Relaxed structures: Pnma Sb2Se3(100) on F-43m CdTe(110)

2 cells of Sb2Se3(100) on 3 of CdTe(110), with [010] along [1-1-2]; the film is strained by +0.1% and −2.8% in the plane and +1.8% along its normal. The learned potential PET-MAD placed the film on the substrate, for up to three pairs of terminations. DFT then relaxed up to 6 Å on each side of the interface, with the rest of the substrate held and the rest of the film rigid, and the same atoms of each slab alone.

The strained slab of Pnma Sb2Se3(100) alone (32 Sb and 48 Se atoms), relaxed in r2SCAN+rVV10:
80
Lattice="4.6152 6.5269 0 -9.2304 6.5269 0 0 0 38.4" pbc="T T F"
Se -5.057 6.808 7.387
Se -2.75 10.071 7.387
Se -8.676 6.918 8.248
Se -6.368 10.182 8.248
Sb -4.859 4.218 8.284
Sb -2.55 7.481 8.286
Se -2.048 4.679 9.478
Sb -6.513 7.836 9.509
Se 0.26 7.942 9.479
Sb -4.206 11.099 9.51
Sb -1.447 1.807 10.425
Sb 0.859 5.071 10.425
Se -5.67 4.794 10.658
Se -3.363 8.057 10.659
Se 0.893 2.6 11.548
Se 3.2 5.864 11.547
Sb -2.976 5.326 11.808
Sb -0.668 8.589 11.809
Se -2.641 2.65 12.632
Se -0.333 5.914 12.632
Se -6.098 7.559 13.584
Se -3.791 10.822 13.584
Sb -8.694 6.958 14.375
Sb -6.387 10.221 14.375
Se -4.895 4.266 14.58
Se -2.588 7.53 14.58
Se 0.126 3.16 15.517
Se 2.433 6.423 15.517
Sb -4.847 6.673 15.789
Sb -2.54 9.936 15.789
Sb -2.858 2.835 16.483
Sb -0.551 6.099 16.483
Se -7.817 6.339 16.757
Se -5.51 9.603 16.757
Se -2.787 5.234 17.706
Se -0.479 8.497 17.706
Sb 0.984 2.545 17.907
Sb 3.291 5.808 17.907
Se -1.6 1.946 18.696
Se 0.708 5.21 18.696
Se -5.056 6.845 19.683
Se -2.748 10.109 19.683
Sb -4.777 4.176 20.477
Sb -2.469 7.44 20.477
Se -8.576 6.873 20.683
Se -6.269 10.137 20.683
Se -2.056 4.707 21.615
Se 0.252 7.97 21.615
Sb -6.319 7.728 21.887
Sb -4.011 10.991 21.887
Sb -1.381 1.775 22.59
Sb 0.927 5.039 22.59
Se -5.653 4.795 22.858
Se -3.345 8.058 22.858
Se 0.863 2.639 23.803
Se 3.171 5.902 23.803
Sb -2.926 5.314 24.001
Sb -0.619 8.578 24.001
Se -2.641 2.662 24.796
Se -0.334 5.925 24.796
Se -6.098 7.559 25.786
Se -3.791 10.822 25.786
Sb -8.734 6.953 26.617
Sb -6.426 10.216 26.617
Se -4.851 4.234 26.853
Se -2.543 7.498 26.853
Se 0.12 3.166 27.765
Se 2.427 6.43 27.765
Sb -4.886 6.696 27.983
Sb -2.578 9.959 27.983
Sb -3.022 2.945 28.921
Sb -0.715 6.209 28.921
Se -7.777 6.306 28.935
Se -5.469 9.569 28.935
Sb 0.943 2.579 30.135
Sb 3.25 5.843 30.135
Se -2.885 5.295 30.176
Se -0.578 8.559 30.176
Se -1.564 1.91 31.04
Se 0.744 5.173 31.04
